Relaxed crystal structures

Rb2Au3 (Immm), relaxed in PBE:
{"group": "Immm", "cell": {"a": 5.045, "b": 5.582, "c": 10.829}, "sites": [["Rb", "4i", 0, 0, 0.3053], ["Au", "2b", 0, 0.5, 0.5], ["Au", "4g", 0, 0.2526, 0]]}

RbAu (I41md), relaxed in PBE:
{"group": "I4_1md", "cell": {"a": 4.529, "c": 17.182}, "sites": [["Rb", "4a", 0, 0, 0], ["Au", "4a", 0, 0, 0.4103]]}

Cs3Rb2Au5 (C2/m), relaxed in PBE:
{"group": "C2/m", "cell": {"a": 30.888, "b": 6.194, "c": 12.948, "beta": 103.74}, "sites": [["Cs", "4i", 0.117, 0, 0.2164], ["Rb", "4i", 0.317, 0, 0.0204], ["Cs", "4i", 0.5152, 0, 0.8119], ["Cs", "4i", 0.7183, 0, 0.6223], ["Rb", "4i", 0.9161, 0, 0.4129], ["Au", "4i", 0.2159, 0, 0.1053], ["Au", "4i", 0.4152, 0, 0.9211], ["Au", "4i", 0.6166, 0, 0.7164], ["Au", "4i", 0.818, 0, 0.513], ["Au", "4i", 0.0174, 0, 0.327]]}
